Relaxed crystal structures

SrNi4Ge3 (P4/mmm), relaxed in r2SCAN:
{"group": "P4/mmm", "cell": {"a": 3.995, "c": 7.943}, "sites": [["Sr", "1a", 0, 0, 0], ["Ge", "1b", 0, 0, 0.5], ["Ge", "2h", 0.5, 0.5, 0.1821], ["Ni", "4i", 0, 0.5, 0.3368]]}

NiHg2 (P4/mmm), relaxed in r2SCAN:
{"group": "P4/mmm", "cell": {"a": 4.476, "c": 2.904}, "sites": [["Ni", "1a", 0, 0, 0], ["Hg", "2e", 0, 0.5, 0.5]]}

NiPdHg4 (P4/mmm), relaxed in r2SCAN:
{"group": "P4/mmm", "cell": {"a": 6.503, "c": 2.952}, "sites": [["Ni", "1a", 0, 0, 0], ["Pd", "1c", 0.5, 0.5, 0], ["Hg", "4k", 0.242, 0.242, 0.5]]}

NiRhHg4 (P4/mmm), relaxed in r2SCAN:
{"group": "P4/mmm", "cell": {"a": 4.56, "c": 5.902}, "sites": [["Ni", "1a", 0, 0, 0], ["Rh", "1b", 0, 0, 0.5], ["Hg", "4i", 0, 0.5, 0.2436]]}

NiCuHg4 (P4/mmm), relaxed in r2SCAN:
{"group": "P4/mmm", "cell": {"a": 4.515, "c": 5.856}, "sites": [["Ni", "1a", 0, 0, 0], ["Cu", "1b", 0, 0, 0.5], ["Hg", "4i", 0, 0.5, 0.2472]]}

NiPdHg4 (P4/mmm), relaxed in r2SCAN:
{"group": "P4/mmm", "cell": {"a": 4.588, "c": 5.943}, "sites": [["Ni", "1a", 0, 0, 0], ["Pd", "1b", 0, 0, 0.5], ["Hg", "4i", 0, 0.5, 0.241]]}

NiPtHg4 (P4/mmm), relaxed in r2SCAN:
{"group": "P4/mmm", "cell": {"a": 4.635, "c": 5.854}, "sites": [["Ni", "1a", 0, 0, 0], ["Pt", "1b", 0, 0, 0.5], ["Hg", "4i", 0, 0.5, 0.2409]]}
